Relaxed structures: amorphous Zn43In37Si20 oxide

A learned potential made each cell by melting and quenching, and DFT then relaxed it at 0 K.

A cell of the glass, with its volume free (In16O61Si9Zn19), relaxed in r2SCAN+rVV10:
105
Lattice="11.0415 0 0 0 11.0415 0 0 0 11.0415" pbc="T T T"
Si 5.611 9.643 0.434
Zn 10.673 9.223 0.493
O 9.86 2.013 0.621
O 6.171 0.133 0.695
O 10.072 4.702 0.745
Zn 2.466 9.876 0.678
O 7.387 6.26 0.764
Si 9.086 3.429 0.91
O 4.616 5.675 0.944
O 5.709 2.955 1.144
O 9.811 7.605 1.268
Zn 0.469 1.144 1.409
O 3.129 3.02 1.407
O 0.788 10.296 1.711
Zn 3.209 6.805 1.848
O 5.659 8.893 1.899
In 6.469 4.863 1.964
In 7.742 7.891 1.964
O 1.596 5.681 2.123
Zn 10.707 5.939 2.139
Si 4.506 2.731 2.223
O 8.313 3.504 2.381
O 2.9 8.71 2.376
Zn 1.745 3.795 2.593
O 8.061 9.865 2.617
In 6.283 0.019 2.775
O 0.72 2.274 2.897
O 4.464 1.29 2.954
Zn 1.136 9.075 3.185
O 4.99 3.925 3.261
O 7.3 6.396 3.537
O 10.239 8.974 3.648
O 9.757 0.612 3.675
O 3.933 6.542 3.82
Si 9.156 10.169 3.793
O 10.372 5.55 3.987
Zn 1.942 6.112 4.031
In 4.226 8.556 4.067
O 6.88 1.415 4.156
In 8.667 2.387 4.165
Zn 0.577 1.313 4.511
O 5.43 10.154 4.509
O 2.219 4.234 4.577
O 1.227 7.711 4.657
In 4.234 4.793 5.028
In 10.205 7.36 4.955
In 4.893 1.217 5.136
Zn 0.322 4.365 5.188
Si 7.143 6.461 5.181
O 8.497 9.924 5.262
O 2.822 0.931 5.351
O 10.379 2.715 5.372
O 6.027 7.598 5.511
O 6.583 4.995 5.709
O 2.97 9.272 5.765
O 0.637 10.786 5.823
O 8.52 6.735 6.003
O 5.052 3.086 6.101
Si 2.266 10.687 6.141
In 6.49 9.498 6.308
O 7.764 2.642 6.408
Zn 1.659 7.801 6.556
Si 6.466 3.651 6.711
O 0.698 5.6 6.721
O 3.719 5.708 6.809
In 9.906 10.129 6.918
O 5.606 0.394 6.978
O 10.683 8.194 6.955
Zn 9.795 2.781 7.204
Zn 7.355 1.023 7.518
O 7.989 10.052 7.696
Zn 4.379 7.249 7.76
O 2.431 10.803 7.799
In 2.231 4.724 7.86
In 10.065 6.307 7.864
O 5.22 8.923 7.909
O 10.165 0.992 8.023
O 6.422 3.876 8.296
O 9.687 4.282 8.259
O 2.367 7.493 8.309
O 1.768 2.827 8.52
In 4.405 10.663 8.65
In 1.023 0.908 8.809
Zn 8.015 4.507 9.148
O 8.452 6.505 9.236
O 7.624 0.971 9.406
O 5.08 6.473 9.459
O 4.493 1.495 9.608
O 0.277 6.608 9.646
Zn 7.98 9.906 9.592
O 3.299 4.593 9.77
Si 1.614 7.539 9.756
Zn 9.43 1.041 10.092
Zn 6.778 6.981 10.062
O 9.757 10.197 10.191
In 2.922 2.627 10.375
O 1.288 8.985 10.371
In 6.294 2.024 10.482
Si 4.017 5.86 10.498
O 6.785 8.869 10.626
O 4.184 9.758 10.703
O 1.629 1.002 10.766
O 7.885 3.519 10.825
Zn 9.624 6.352 10.796
O 2.766 6.914 10.776

A cell of the glass, with its volume free (In16O60Si9Zn18), relaxed in r2SCAN+rVV10:
103
Lattice="10.8688 0 0 0 10.8688 0 0 0 10.8688" pbc="T T T"
O 0.086 10.593 0.171
In 9.594 4.674 0.299
In 5.233 0.814 0.375
O 1.791 1.888 0.425
Si 3.501 8.48 0.713
O 7.853 8.97 0.671
In 6.444 6.488 0.855
O 3.523 10.156 0.925
Zn 9.516 9.831 0.999
O 9.66 2.713 1.133
Zn 1.662 0.001 1.168
Zn 4.246 4.139 1.356
O 4.901 7.895 1.402
O 2.103 8.17 1.44
O 0.402 5.028 1.547
O 4.884 2.41 1.671
O 8.305 5.83 1.694
In 0.845 2.958 1.941
O 6.006 0.059 2.269
In 1.013 6.825 2.388
Zn 7.029 9.383 2.369
O 9.003 0.54 2.526
Si 9.013 2.17 2.536
O 10.279 8.742 2.538
O 5.556 5.357 2.558
O 7.559 2.836 2.845
Zn 8.974 7.327 2.846
O 1.096 0.829 2.87
Zn 4.219 10.303 2.895
O 2.601 3.421 3.118
Zn 7.337 4.764 3.173
O 2.805 6.064 3.386
In 5.784 1.881 3.474
In 4.835 7.079 3.518
O 7.151 7.832 3.494
O 10.09 2.89 3.626
O 3.742 8.755 3.788
In 10.452 10.445 3.821
O 10.537 6.55 3.999
Zn 2.44 1.541 4.085
O 4.156 0.828 4.218
Si 2.629 4.659 4.197
Zn 10.213 4.735 4.651
O 8.088 5.271 4.887
O 1.311 4.608 5.145
O 9.331 0.55 5.346
O 3.81 4.515 5.335
O 1.011 9.755 5.296
O 6.333 2.714 5.411
Zn 2.945 9.239 5.395
Zn 10.311 2.158 5.561
O 5.479 7.2 5.585
In 0.303 7.71 5.636
O 9.242 8.606 5.601
O 1.384 1.816 5.712
In 7.673 7.246 5.659
Zn 3.418 6.082 6.444
O 2.254 7.627 6.368
O 10.015 3.857 6.457
In 7.889 4.016 6.637
O 4.399 9.506 6.735
Zn 1.305 0.22 6.781
O 3.965 1.969 6.822
Si 5.486 2.496 6.781
In 2.367 3.316 6.792
Si 5.273 8.142 6.943
In 9.053 10.226 7.006
O 6.784 8.593 7.327
O 10.585 6.654 7.371
O 7.859 5.941 7.535
O 6.156 1.188 7.593
O 5.842 3.797 7.707
Zn 0.225 4.866 7.932
O 2.352 5.131 7.898
O 4.439 7.076 7.885
O 10.628 0.46 7.958
O 8.398 2.468 8.033
In 4.226 0.216 8.247
Zn 2.561 8.297 8.284
O 2.308 10.268 8.252
O 9.228 8.714 8.5
O 1.725 2.438 8.631
Si 7.367 1.439 8.715
Si 10.303 7.546 8.711
O 8.094 0.022 8.815
Zn 10.412 2.206 8.764
Si 7.943 6.068 9.136
O 0.814 8.133 9.257
Zn 0.62 10.176 9.339
O 10.558 3.939 9.49
In 3.564 5.781 9.52
In 7.2 9.145 9.519
Zn 6.085 3.721 9.723
O 9.463 6.526 9.71
O 6.85 7.103 9.741
O 5.41 10.196 9.745
O 3.962 1.79 9.762
Si 2.541 2.591 10.039
O 7.777 4.695 9.965
O 6.752 1.942 10.125
O 3.422 7.817 10.094
O 2.818 4.109 10.624
O 5.162 5.126 10.691

A cell of the glass, with its volume free (In16O59Si8Zn19), relaxed in r2SCAN+rVV10:
102
Lattice="10.8582 0 0 0 10.8582 0 0 0 10.8582" pbc="T T T"
O 4.29 8.41 0.125
O 0.518 3.688 0.152
O 5.585 3.983 0.25
O 7.39 1.682 0.531
In 1.411 1.767 0.49
O 10.706 6.453 0.542
Zn 9.501 8.042 0.522
O 8.606 4.758 0.57
In 5.124 1.943 0.735
In 9.241 2.781 0.66
O 6.184 6.525 0.71
Si 5.766 8.104 0.708
In 2.519 9.575 0.679
O 9.161 9.892 0.704
O 2.837 5.751 0.768
In 7.19 10.521 1.336
Si 9.624 5.69 1.528
O 5.153 0.146 1.697
Zn 1.472 4.662 1.716
O 1.126 0.099 1.872
Zn 10.06 0.159 1.977
O 8.745 6.972 2.024
In 5.601 4.765 2.145
O 6.117 8.648 2.249
Zn 3.325 6.856 2.347
O 2.836 8.679 2.472
O 9.758 2.085 2.572
O 4.541 2.935 2.573
O 10.467 4.823 2.587
O 1.866 2.845 2.718
Zn 7.145 7.008 3.145
O 8.326 10.711 3.161
O 5.024 6.36 3.28
In 4.324 9.862 3.298
O 7.309 4.846 3.383
O 2.464 5.391 3.364
Si 3.271 2.405 3.455
O 3.132 0.785 3.618
Zn 0.097 3.264 3.734
Zn 1.246 0.286 3.911
In 8.801 1.505 4.432
Zn 7.315 9.691 4.429
O 6.9 2.468 4.473
Si 7.348 4.028 4.796
Si 1.833 5.677 4.797
O 1.175 7.144 4.772
O 7.385 7.871 4.806
O 5.542 10.473 4.879
O 0.031 1.556 4.995
O 3.68 2.843 5.002
Zn 4.821 5.973 5.12
O 3.197 9.028 5.06
O 0.611 9.666 5.078
O 0.833 4.454 5.238
Zn 5.319 1.568 5.3
O 8.862 3.798 5.384
Si 1.717 8.52 5.456
O 6.298 4.765 5.833
O 3.012 5.553 5.984
O 8.36 10.815 5.97
Zn 9.956 9.548 6.309
O 5.027 7.369 6.445
Zn 4.654 9.4 6.353
In 2.458 3.45 6.61
Zn 10.171 4.45 6.63
In 7.059 7.524 6.775
Zn 0.481 1.349 6.929
O 9.267 7.848 6.856
O 6.175 1.306 7.03
O 1.73 8.16 7.062
Si 7.271 0.135 7.228
O 2.431 0.948 7.237
O 6.567 9.53 7.476
O 0.6 3.223 7.634
Zn 5.762 4.144 7.609
O 10.807 10.543 7.824
In 3.496 6.97 7.851
O 3.988 3.387 8.016
O 10.25 5.707 8.176
O 3.921 9.187 8.204
Si 9.38 7.087 8.298
In 1.883 9.819 8.394
O 7.803 6.599 8.51
O 8.122 0.501 8.57
In 3.654 1.471 8.817
O 7.251 3.684 8.751
O 5.069 5.758 8.818
O 2.188 5.653 8.954
Zn 0.542 4.449 9.234
Zn 5.416 9.686 9.338
Zn 7.031 1.926 9.37
O 9.656 8.218 9.42
In 9.676 10.413 9.583
O 5.376 0.818 9.707
In 3.747 4.631 10.043
In 6.96 5.332 9.997
O 2.384 0.255 10.096
O 1.385 8.633 10.109
Zn 1.539 6.789 10.47
O 10.341 1.28 10.56
O 6.751 9.029 10.611
O 3.253 2.648 10.67

A cell of the glass, with its volume free (In16O60Si9Zn18), relaxed in r2SCAN+rVV10:
103
Lattice="10.9012 0 0 0 10.9012 0 0 0 10.9012" pbc="T T T"
O 1.201 6.784 0.173
In 6.687 3.533 0.38
Zn 3.693 10.175 0.429
O 0.981 4.01 0.623
In 9.869 4.432 0.574
O 7.956 5.1 0.608
O 5.388 9.282 0.71
O 5.895 1.71 1.193
O 0.969 9.079 1.197
O 7.897 10.85 1.15
O 2.643 2.215 1.519
Zn 7.947 6.75 1.615
O 3.179 4.763 1.678
O 4.726 6.869 1.75
O 10.484 0.881 1.936
Si 1.974 3.652 1.907
O 9.815 6.141 2.049
Si 6.901 0.765 2.122
Zn 0.255 7.478 2.055
O 5.824 4.414 2.202
O 3.119 10.499 2.192
Si 4.53 5.385 2.363
O 9.745 3.455 2.481
Zn 5.459 8.75 2.565
O 7.463 8.192 2.779
Si 9.662 1.922 2.891
In 1.14 10.424 2.876
In 3.979 1.31 2.979
O 7.963 1.724 3.016
O 5.858 0.064 3.143
O 10.145 9.042 3.333
O 1.287 3.706 3.379
O 1.075 6.696 3.687
Zn 6.787 3.611 3.763
In 10.333 5.031 3.774
Si 8.595 8.733 3.831
O 4.206 5.628 3.952
O 5.073 2.67 4.208
In 3.058 7.402 4.255
O 4.596 8.79 4.313
O 2.287 0.936 4.368
O 10.136 1.671 4.454
O 8.236 4.611 4.499
O 8.013 10.097 4.485
O 1.754 9.154 4.551
O 8.888 7.472 4.873
Zn 6.023 9.975 5.097
Zn 8.52 0.888 5.201
Zn 4.118 4.188 5.209
In 0.091 7.931 5.154
In 1.101 2.235 5.419
Zn 3.162 10.234 5.423
Zn 7.541 6.043 5.458
O 0.054 5.444 5.828
O 2.29 3.918 5.97
Zn 5.447 1.938 6.087
O 4.736 0.194 6.203
O 2.573 6.577 6.184
O 6.122 6.841 6.338
O 7.332 1.511 6.492
Si 1.609 5.305 6.485
O 5.15 3.729 6.744
O 6.965 9.395 6.767
O 0.745 0.603 7.07
O 10.748 8.526 7.056
O 10.81 2.919 7.237
O 3.086 9.32 7.287
Si 6.616 7.95 7.399
In 10.033 4.814 7.724
Zn 3.524 7.529 7.744
Zn 1.269 9.714 7.7
Zn 7.73 10.837 7.809
O 8.036 4.524 7.854
Si 10.772 1.52 8.101
Zn 7.647 2.664 8.059
O 1.172 5.318 8.051
O 8.014 7.423 8.09
Zn 4.56 10.328 8.128
O 9.181 1.192 8.348
O 5.429 8.14 8.529
In 4.683 4.249 8.64
In 9.879 8.081 8.889
O 3.62 6.169 9.057
O 6.276 10.769 9.115
O 6.158 2.763 9.352
In 7.665 5.865 9.5
O 0.803 8.933 9.473
O 0.465 1.464 9.643
O 3.023 3.464 9.579
O 9.848 5.943 9.551
O 3.602 0.471 9.798
O 9.05 9.824 9.76
In 2.008 5.212 10.011
Zn 5.323 1.234 10.113
O 5.751 5.25 10.139
Zn 2.315 1.855 10.322
In 4.946 7.27 10.549
O 3.148 8.489 10.492
In 7.152 9.518 10.577
In 9.585 0.758 10.748
O 8.76 2.667 10.84
O 7.234 7.492 10.8
Si 1.574 8.336 10.763
